Relaxed crystal structures

HI (C2/c), relaxed in r2SCAN+D4:
{"group": "C2/c", "cell": {"a": 11.81, "b": 11.729, "c": 8.981, "beta": 131.15}, "sites": [["H", "8f", 0.0826, 0.1491, 0.4856], ["H", "8f", 0.1487, 0.411, 0.4985], ["I", "8f", 0.019, 0.2464, 0.0187], ["I", "8f", 0.253, 0.011, 0.9985]]}

CH2I2 (Fmm2), relaxed in r2SCAN+D4:
{"group": "Fmm2", "cell": {"a": 7.334, "b": 13.025, "c": 4.713}, "sites": [["C", "4a", 0, 0, 0.5], ["I", "8c", 0, 0.1373, 0.249], ["H", "8d", 0.1228, 0, 0.6283]]}

NH4I3 (R3m), relaxed in r2SCAN+D4:
{"group": "R3m", "cell": {"a": 6.629, "c": 13.499}, "sites": [["N", "3a", 0, 0, 0], ["H", "3a", 0, 0, 0.076], ["H", "9b", 0.0849, -0.0849, -0.0244], ["I", "3a", 0, 0, 0.2828], ["I", "3a", 0, 0, 0.5045], ["I", "3a", 0, 0, 0.7162]]}

OH2I2 (P21), relaxed in r2SCAN+D4:
{"group": "P2_1", "cell": {"a": 8.391, "b": 4.453, "c": 7.567, "beta": 123.9}, "sites": [["O", "2a", -0.0989, 0, -0.0235], ["H", "2a", 0.0282, 0.3183, 0.0179], ["H", "2a", -0.2193, -0.002, -0.1619], ["I", "2a", 0.2274, 0.2839, -0.2176], ["I", "2a", 0.372, 0.0461, -0.4316]]}

OH2I2Cl (C2), relaxed in r2SCAN+D4:
{"group": "C2", "cell": {"a": 24.252, "b": 4.365, "c": 5.628, "beta": 108.63}, "sites": [["O", "4c", 0.2832, 0, 0.0024], ["H", "4c", 0.2608, 0.177, 0.0318], ["H", "4c", 0.3149, -0.0322, 0.1571], ["I", "4c", 0.3291, 0.2564, -0.3015], ["Cl", "4c", 0.3696, 0.4904, -0.5934], ["I", "4c", 0.4826, 0.9238, 0.232]]}

OH2I2Cl (C2), no spin, relaxed in r2SCAN+D4:
{"group": "C2", "cell": {"a": 22.722, "b": 4.361, "c": 6.457, "beta": 116.38}, "sites": [["O", "4c", 0.2876, 0, 0.0271], ["H", "4c", 0.2585, 0.1739, 0.018], ["H", "4c", 0.3248, 0.0158, 0.1792], ["I", "4c", 0.3302, 0.2101, -0.2527], ["Cl", "4c", 0.3652, 0.4295, -0.5192], ["I", "4c", 0.535, 0.892, -0.2669]]}

OH2I3Cl (P21), relaxed in r2SCAN+D4:
{"group": "P2_1", "cell": {"a": 12.848, "b": 4.399, "c": 7.447, "beta": 113.18}, "sites": [["O", "2a", 0.0588, 0, -0.0031], ["H", "2a", 0.018, 0.1816, 0.014], ["H", "2a", 0.1305, -0.0082, 0.1104], ["I", "2a", 0.1275, 0.1867, -0.2666], ["Cl", "2a", 0.195, 0.3814, -0.5011], ["I", "2a", 0.3455, -0.0325, 0.327], ["I", "2a", 0.4438, -0.3168, 0.1043]]}

OH2I2Cl (C2/m), no spin, relaxed in r2SCAN+D4:
{"group": "C2/m", "cell": {"a": 11.386, "b": 5.061, "c": 11.451, "beta": 110.3}, "sites": [["O", "4i", 0.8646, 0, 0.4164], ["H", "8j", 0.8879, 0.1549, 0.3777], ["I", "4i", 0.6457, 0, 0.3501], ["Cl", "4i", 0.4136, 0, 0.2828], ["I", "4i", 0.121, 0, 0.0075]]}

OH2I2 (C2/m), no spin, relaxed in r2SCAN+D4:
{"group": "C2/m", "cell": {"a": 12.495, "b": 6.168, "c": 8.046, "beta": 126.47}, "sites": [["O", "4i", 0.0678, 0, 0.3989], ["H", "8j", 0.0094, 0.1253, 0.3364], ["I", "4i", 0.216, 0, 0.2813], ["I", "4i", 0.3816, 0, 0.1626]]}

OH2I2 (P21), no spin, relaxed in r2SCAN+D4:
{"group": "P2_1", "cell": {"a": 7.665, "b": 7.005, "c": 9.568, "beta": 103.3}, "sites": [["O", "2a", 0.1076, 0, 0.2634], ["O", "2a", 0.3859, 0.7842, 0.2186], ["H", "2a", 0.0805, 0.9676, 0.3544], ["H", "2a", 0.2062, 0.9152, 0.2536], ["H", "2a", 0.3831, 0.6457, 0.2163], ["H", "2a", 0.42, 0.8211, 0.131], ["I", "2a", 0.0355, 0.5, 0.3539], ["I", "2a", 0.1565, 0.3909, 0.9299], ["I", "2a", 0.3309, 0.3933, 0.5528], ["I", "2a", 0.4594, 0.2879, 0.1329]]}

OH2I3Cl (P21), relaxed in PBE+D3:
{"group": "P2_1", "cell": {"a": 12.181, "b": 4.379, "c": 7.624, "beta": 112.6}, "sites": [["O", "2a", 0.0596, 0, -0.0105], ["H", "2a", 0.0168, 0.1855, 0.009], ["H", "2a", 0.1369, -0.0061, 0.099], ["I", "2a", 0.1324, 0.1948, -0.2659], ["Cl", "2a", 0.2074, 0.4086, -0.4895], ["I", "2a", 0.347, -0.0115, 0.3274], ["I", "2a", 0.4484, -0.3227, 0.1075]]}
